Relaxed surfaces of YN3ZrTi (P3m1)

Miller indices refer to the conventional cell with roughly a = 3.2 Å, c = 7.9 Å. A slab's termination, or an adsorbate's site, needn't be the most stable one. Unless it was free, the lattice is the bulk crystal's, which may come from another functional.

A (01-12) slab (15 N, 5 Ti, 5 Y and 5 Zr atoms), relaxed in PBEsol with the first 6 atoms held:
30
Lattice="3.2008 0 0 0 9.6147 0 0 0 24.5553" pbc="T T F"
N 1.6 4.952 12.18
Zr 0 6.538 12.191
N 1.6 8.133 12.196
Ti 0 0.003 12.279
Y 0 3.188 12.293
N 1.6 1.469 12.376
N 1.6 1.78 7.627
N 1.6 4.949 7.709
Y 0 9.567 7.679
Zr 0 3.349 7.763
N 1.6 7.875 7.816
Ti 0 6.456 7.987
N 0 3.327 9.875
Y 1.6 1.551 10.024
Zr 1.6 4.943 9.975
N 0 6.541 9.967
Ti 1.6 8.015 10.015
N 0 9.474 10.018
N 0 0.117 14.465
Ti 1.6 1.566 14.489
Y 1.6 4.84 14.519
N 0 6.556 14.535
Zr 1.6 8.131 14.47
N 0 3.081 14.618
Zr 0 0.141 16.607
Ti 0 3.149 16.568
N 1.6 1.699 16.704
N 1.6 4.621 16.835
N 1.6 8.175 16.786
Y 0 6.403 16.886

A (01-13) slab (36 N, 12 Ti, 12 Y and 12 Zr atoms), relaxed in PBEsol with the first 26 atoms held:
72
Lattice="6.4016 0 0 -1.6004 11.4395 0 0 0 26.7209" pbc="T T F"
Y 0 4.023 11.457
Y 3.201 4.023 11.457
N 1.6 2.354 11.878
N 4.801 2.354 11.878
Ti 0 0.898 12.074
Ti 3.201 0.898 12.074
N 0 10.866 12.286
N 3.201 10.866 12.286
Zr 1.6 9.302 12.597
Zr 4.801 9.302 12.597
N 0 7.744 12.9
N 3.201 7.744 12.9
Y 1.6 6.038 13.36
Y 4.801 6.038 13.36
N 0 4.369 13.782
N 3.201 4.369 13.782
Ti 1.6 2.913 13.977
Ti 4.801 2.913 13.977
N 0 1.442 14.19
N 3.201 1.442 14.19
Zr 0 11.317 14.5
Zr 3.201 11.317 14.5
N 1.6 9.759 14.803
N 4.801 9.759 14.803
Y 0 8.053 15.264
Y 3.201 8.053 15.264
Y 4.796 11.084 7.627
N -0.055 9.698 8.17
N 3.254 9.69 8.162
N -0.02 6.875 8.535
N 3.224 6.873 8.54
Ti 1.597 8.541 8.476
Ti 4.802 8.277 8.563
Zr 1.599 5.346 8.885
Zr 4.805 5.287 8.9
N 0.001 3.791 9.096
N 3.2 3.769 9.074
Y 1.611 2.043 9.48
Y 4.787 2.031 9.478
N 0 0.331 9.83
N 3.2 0.386 9.988
Ti 0.065 10.399 10.156
Ti 3.139 10.4 10.169
N 1.603 8.897 10.411
N 4.801 8.852 10.438
Zr 0.014 7.293 10.754
Zr 3.188 7.292 10.754
N 1.602 5.711 10.97
N 4.799 5.712 10.978
N 1.602 6.378 15.662
N 4.801 6.367 15.653
Ti -0.023 4.893 15.811
Ti 3.225 4.892 15.809
N 1.599 3.441 16.083
N 4.8 3.43 16.115
Zr -0.024 1.82 16.449
Zr 3.221 1.822 16.437
N 4.804 0.279 16.693
N 1.598 0.338 16.904
Y 1.614 10.03 17.259
Y 4.793 10.006 17.258
N 0.024 8.276 17.537
Ti 4.805 6.787 17.573
Ti 1.592 6.892 17.568
N 3.183 8.299 17.561
N -0.041 5.441 17.969
N 3.244 5.441 17.964
Zr 1.602 4.021 18.116
Zr 4.802 3.833 18.209
N 0.092 2.496 18.576
N 3.11 2.5 18.582
Y 1.603 1.065 19.124
